Relaxed structures: Pnma CoB(001) on Fm-3m TaN(100)

3 cells of CoB(001) on 5 of TaN(100), with [010] along [011]; the film is strained by +2.0% and +1.3% in the plane and −1.0% along its normal. The learned potential PET-MAD placed the film on the substrate, for up to three pairs of terminations. DFT then relaxed up to 6 Å on each side of the interface, with the rest of the substrate held and the rest of the film rigid, and the same atoms of each slab alone.

The interface (36 B, 36 Co, 30 N and 30 Ta atoms), relaxed in r2SCAN+rVV10:
132
Lattice="3.1032 0 0 0 15.5158 0 0 0 38.4" pbc="T T F"
N 2.826 3.003 7.315
N 2.826 6.106 7.315
N 2.826 9.209 7.315
N 2.826 12.312 7.315
N 2.826 15.415 7.315
Ta 1.272 1.448 7.676
Ta 1.272 4.551 7.676
Ta 1.272 7.654 7.676
Ta 1.272 10.757 7.676
Ta 1.272 13.86 7.676
Ta 2.865 3.025 9.601
Ta 2.865 6.128 9.601
Ta 2.865 9.231 9.601
Ta 2.865 12.334 9.601
Ta 2.865 15.437 9.601
N 1.314 1.476 9.853
N 1.314 4.58 9.853
N 1.314 7.683 9.853
N 1.314 10.786 9.853
N 1.314 13.889 9.853
N 2.802 3.011 11.856
N 2.802 6.114 11.856
N 2.802 9.217 11.856
N 2.802 12.32 11.856
N 2.802 15.423 11.856
Ta 1.259 1.462 12.068
Ta 1.259 4.565 12.068
Ta 1.259 7.668 12.068
Ta 1.259 10.771 12.068
Ta 1.259 13.874 12.068
Ta 3.097 9.36 14.039
Ta 0.031 12.383 14.036
Ta 0.002 2.954 14.056
Ta 0.019 15.485 14.065
N 1.523 4.549 14.194
Ta 3.048 6.156 14.163
N 1.513 7.772 14.187
N 1.572 13.94 14.249
N 1.562 10.854 14.346
N 1.558 1.463 14.413
N 3.057 3.047 16.315
Ta 1.512 7.659 16.342
N 3.063 9.251 16.289
N 3.03 12.337 16.265
N 3.07 15.418 16.322
Ta 1.484 4.593 16.395
Ta 1.474 13.853 16.414
N 3.061 6.12 16.497
Ta 1.47 10.821 16.557
Ta 1.497 1.478 16.713
N 1.52 4.574 18.45
N 1.523 7.803 18.382
N 1.531 13.858 18.437
Ta 3.083 12.263 18.526
Ta 3.072 2.912 18.617
N 1.535 10.611 18.736
N 1.53 1.012 18.813
Ta 3.076 6.22 18.945
Ta 3.083 9.188 19.31
Ta 3.083 15.028 19.406
Co 1.528 1.667 20.599
Co 1.536 11.349 20.619
B 3.084 13.025 20.738
B 3.08 7.604 20.859
B 3.082 2.915 20.96
Co 1.529 6.381 20.968
Co 1.529 8.867 21.529
B 3.083 0.135 21.625
B 3.083 10.345 21.613
Co 1.532 14.164 21.605
B 3.082 5.199 21.658
Co 1.531 3.841 21.778
B 1.531 0.461 22.564
Co 3.082 1.907 22.643
B 1.532 10.718 22.578
Co 3.085 12.246 22.567
B 1.531 5.586 22.747
Co 3.081 7.056 22.759
Co 3.083 14.839 23.548
B 1.531 3.014 23.626
Co 3.083 4.494 23.646
B 1.531 8.194 23.611
Co 3.083 9.674 23.551
B 1.532 13.355 23.555
Co 1.531 1.168 24.543
Co 1.532 11.521 24.518
B 3.083 13.017 24.517
B 3.083 2.663 24.564
Co 1.531 6.373 24.603
B 3.082 7.875 24.585
B 3.083 0.091 25.507
Co 1.531 3.789 25.505
B 3.083 5.263 25.507
Co 1.531 8.961 25.505
B 3.083 10.435 25.507
Co 1.531 14.133 25.505
B 1.531 0.435 26.468
Co 3.083 1.91 26.466
B 1.531 5.607 26.468
Co 3.083 7.082 26.466
B 1.531 10.779 26.468
Co 3.083 12.254 26.466
B 1.531 3.017 27.412
Co 3.082 4.508 27.419
B 1.531 8.189 27.412
Co 3.082 9.68 27.419
B 1.531 13.361 27.412
Co 3.082 14.852 27.419
Co 1.531 1.19 28.367
B 3.083 2.667 28.366
Co 1.531 6.362 28.367
B 3.083 7.839 28.366
Co 1.531 11.534 28.367
B 3.083 13.011 28.366
Co 1.53 3.807 29.266
Co 1.53 8.979 29.266
Co 1.53 14.151 29.266
B 3.082 0.124 29.36
B 3.082 5.295 29.36
B 3.082 10.467 29.36
B 1.53 0.457 30.33
Co 3.084 1.943 30.34
B 1.53 5.629 30.33
Co 3.084 7.115 30.34
B 1.53 10.801 30.33
Co 3.084 12.287 30.34
B 1.531 2.996 31.064
Co 3.081 4.345 31.102
B 1.531 8.168 31.064
Co 3.081 9.517 31.102
B 1.531 13.34 31.064
Co 3.081 14.689 31.102

The strained slab of Pnma CoB(001) alone (36 B and 36 Co atoms), relaxed in r2SCAN+rVV10:
72
Lattice="3.1032 0 0 0 15.5158 0 0 0 24" pbc="T T F"
Co 1.369 1.226 6.876
B 2.92 2.626 6.94
Co 1.369 6.398 6.876
B 2.92 7.798 6.94
Co 1.369 11.57 6.876
B 2.92 12.97 6.94
B 2.92 5.122 7.62
B 2.92 10.295 7.62
B 2.92 15.466 7.62
Co 1.369 3.627 7.665
Co 1.369 8.799 7.665
Co 1.369 13.971 7.665
B 1.369 0.294 8.622
B 1.369 5.466 8.622
B 1.369 10.638 8.622
Co 2.92 1.789 8.72
Co 2.92 6.961 8.72
Co 2.92 12.133 8.72
B 1.369 2.924 9.612
Co 2.92 4.416 9.587
B 1.369 8.096 9.612
Co 2.92 9.588 9.587
B 1.369 13.267 9.612
Co 2.92 14.76 9.587
Co 1.369 1.087 10.579
B 2.92 2.587 10.576
Co 1.369 6.259 10.579
B 2.92 7.759 10.576
Co 1.369 11.431 10.579
B 2.92 12.931 10.576
Co 1.368 3.69 11.518
B 2.921 5.164 11.52
Co 1.368 8.862 11.518
B 2.921 10.336 11.52
Co 1.368 14.034 11.518
B 2.921 15.508 11.52
B 1.368 0.336 12.481
Co 2.921 1.811 12.479
B 1.368 5.508 12.481
Co 2.921 6.983 12.479
B 1.368 10.68 12.481
Co 2.921 12.155 12.479
B 1.369 2.918 13.424
Co 2.919 4.409 13.432
B 1.369 8.09 13.424
Co 2.919 9.581 13.432
B 1.369 13.262 13.424
Co 2.919 14.753 13.432
Co 1.368 1.091 14.38
B 2.921 2.568 14.378
Co 1.368 6.263 14.38
B 2.921 7.74 14.378
Co 1.368 11.435 14.38
B 2.921 12.912 14.378
Co 1.368 3.708 15.279
Co 1.368 8.88 15.279
Co 1.368 14.052 15.279
B 2.92 0.025 15.373
B 2.92 5.197 15.373
B 2.92 10.368 15.373
B 1.368 0.358 16.343
B 1.368 5.53 16.343
B 1.368 10.702 16.343
Co 2.921 1.844 16.352
Co 2.921 7.016 16.352
Co 2.921 12.188 16.352
B 1.368 2.897 17.077
Co 2.918 4.247 17.115
B 1.368 8.069 17.077
Co 2.918 9.418 17.115
B 1.368 13.241 17.077
Co 2.918 14.59 17.115

The interface (36 B, 36 Co, 30 N and 30 Ta atoms), relaxed in r2SCAN+rVV10:
132
Lattice="3.1032 0 0 0 15.5158 0 0 0 38.4" pbc="T T F"
N 2.826 3.003 7.289
N 2.826 6.106 7.289
N 2.826 9.209 7.289
N 2.826 12.312 7.289
N 2.826 15.415 7.289
Ta 1.272 1.448 7.65
Ta 1.272 4.551 7.65
Ta 1.272 7.654 7.65
Ta 1.272 10.757 7.65
Ta 1.272 13.86 7.65
Ta 2.865 3.025 9.576
Ta 2.865 6.128 9.576
Ta 2.865 9.231 9.576
Ta 2.865 12.334 9.576
Ta 2.865 15.437 9.576
N 1.314 1.476 9.827
N 1.314 4.58 9.827
N 1.314 7.683 9.827
N 1.314 10.786 9.827
N 1.314 13.889 9.827
N 2.802 3.011 11.831
N 2.802 6.114 11.831
N 2.802 9.217 11.831
N 2.802 12.32 11.831
N 2.802 15.423 11.831
Ta 1.259 1.462 12.042
Ta 1.259 4.565 12.042
Ta 1.259 7.668 12.042
Ta 1.259 10.771 12.042
Ta 1.259 13.874 12.042
Ta 0.011 0.078 14.041
Ta 0 3.263 14.026
Ta 0.015 6.291 14.018
Ta 3.097 9.463 14.014
Ta 3.1 12.563 14.01
N 1.547 1.661 14.207
N 1.544 7.883 14.202
N 1.544 10.994 14.252
N 1.549 4.77 14.387
N 1.547 14.072 14.354
N 3.049 0.057 16.284
Ta 1.43 1.601 16.336
N 3.051 6.287 16.301
N 3.054 9.414 16.282
N 3.04 12.458 16.282
N 3.051 3.199 16.353
Ta 1.486 7.789 16.377
Ta 1.444 10.962 16.456
Ta 1.505 4.787 16.608
Ta 1.499 13.976 16.604
N 1.538 1.6 18.38
N 1.534 7.959 18.353
N 1.531 10.908 18.489
Ta 3.086 3.231 18.647
Ta 3.09 6.284 18.6
Ta 3.069 12.604 18.585
N 1.531 14.398 18.74
N 1.534 4.787 19.027
Ta 3.086 0.323 19.201
Ta 3.086 9.359 19.162
B 3.091 2.333 20.736
Co 1.537 3.768 20.715
Co 1.533 13.856 20.668
B 3.09 7.529 20.789
B 3.089 12.496 20.899
Co 1.538 8.914 21.008
Co 3.091 0.483 21.595
B 1.538 1.916 21.642
B 1.538 7.06 21.633
Co 3.091 5.67 21.683
Co 3.089 10.698 21.726
B 1.537 12.122 21.694
B 1.538 4.551 22.633
B 1.537 14.848 22.605
Co 3.089 3.082 22.654
Co 3.088 13.391 22.672
Co 3.089 8.243 22.767
B 1.538 9.708 22.773
Co 1.538 1.179 23.591
B 3.09 4.897 23.593
Co 1.538 6.355 23.627
Co 1.538 11.544 23.64
B 3.089 15.228 23.573
B 3.089 10.045 23.686
B 3.09 2.289 24.566
Co 1.538 3.767 24.564
B 3.09 7.447 24.6
Co 1.538 8.938 24.639
B 3.089 12.641 24.585
Co 1.537 14.125 24.56
Co 3.089 0.466 25.541
B 1.538 1.94 25.539
Co 3.089 5.637 25.541
B 1.538 7.112 25.539
Co 3.089 10.809 25.541
B 1.538 12.284 25.539
Co 3.089 3.053 26.499
B 1.538 4.527 26.501
Co 3.089 8.225 26.499
B 1.538 9.699 26.501
Co 3.089 13.397 26.499
B 1.538 14.871 26.501
Co 1.538 1.18 27.422
B 3.089 4.876 27.449
Co 1.538 6.352 27.422
B 3.089 10.048 27.449
Co 1.538 11.524 27.422
B 3.089 15.22 27.449
B 3.088 2.33 28.399
Co 1.537 3.756 28.414
B 3.088 7.502 28.399
Co 1.537 8.928 28.414
B 3.088 12.674 28.399
Co 1.537 14.1 28.414
Co 3.09 0.526 29.29
Co 3.09 5.698 29.29
Co 3.09 10.87 29.29
B 1.537 1.912 29.361
B 1.537 7.084 29.361
B 1.537 12.255 29.361
Co 3.087 3.042 30.309
Co 3.087 8.214 30.309
Co 3.087 13.386 30.309
B 1.536 4.323 30.567
B 1.536 9.495 30.567
B 1.536 14.667 30.567
Co 1.539 1.009 31.143
B 3.087 4.916 31.136
Co 1.539 6.181 31.143
B 3.087 10.088 31.136
Co 1.539 11.353 31.143
B 3.087 15.26 31.136

The strained slab of Pnma CoB(001) alone (36 B and 36 Co atoms), relaxed in r2SCAN+rVV10:
72
Lattice="3.1032 0 0 0 15.5158 0 0 0 24" pbc="T T F"
B 2.881 2.167 6.888
Co 1.329 3.462 6.897
B 2.881 7.339 6.888
Co 1.329 8.634 6.897
B 2.881 12.511 6.888
Co 1.329 13.805 6.897
B 1.329 1.557 7.374
B 1.329 6.729 7.374
B 1.329 11.901 7.373
Co 2.881 0.288 7.664
Co 2.881 5.46 7.664
Co 2.881 10.632 7.664
Co 2.881 3.075 8.722
B 1.329 4.421 8.662
Co 2.881 8.247 8.722
B 1.329 9.592 8.662
Co 2.881 13.419 8.722
B 1.329 14.764 8.662
Co 1.329 1.117 9.577
B 2.881 4.874 9.623
Co 1.329 6.289 9.577
B 2.881 10.046 9.623
Co 1.329 11.461 9.577
B 2.881 15.217 9.623
B 2.881 2.225 10.566
Co 1.329 3.702 10.585
B 2.881 7.397 10.566
Co 1.329 8.874 10.585
B 2.881 12.569 10.566
Co 1.329 14.046 10.585
Co 2.881 0.403 11.522
B 1.33 1.877 11.521
Co 2.881 5.575 11.522
B 1.33 7.049 11.521
Co 2.881 10.747 11.522
B 1.33 12.221 11.521
Co 2.881 2.99 12.481
B 1.33 4.464 12.483
Co 2.881 8.162 12.481
B 1.33 9.636 12.483
Co 2.881 13.334 12.481
B 1.33 14.808 12.483
Co 1.33 1.117 13.403
B 2.881 4.813 13.43
Co 1.33 6.289 13.403
B 2.881 9.985 13.43
Co 1.33 11.461 13.403
B 2.881 15.157 13.43
B 2.88 2.268 14.381
Co 1.329 3.693 14.396
B 2.88 7.44 14.381
Co 1.329 8.865 14.396
B 2.88 12.611 14.381
Co 1.329 14.037 14.396
Co 2.882 0.463 15.271
B 1.329 1.849 15.343
Co 2.882 5.635 15.271
B 1.329 7.021 15.343
Co 2.882 10.807 15.271
B 1.329 12.193 15.343
Co 2.879 2.979 16.29
Co 2.879 8.151 16.29
Co 2.879 13.323 16.29
B 1.328 4.26 16.548
B 1.328 9.432 16.548
B 1.328 14.604 16.548
Co 1.331 0.947 17.125
B 2.879 4.853 17.117
Co 1.331 6.119 17.125
B 2.879 10.025 17.117
Co 1.331 11.291 17.125
B 2.879 15.197 17.117
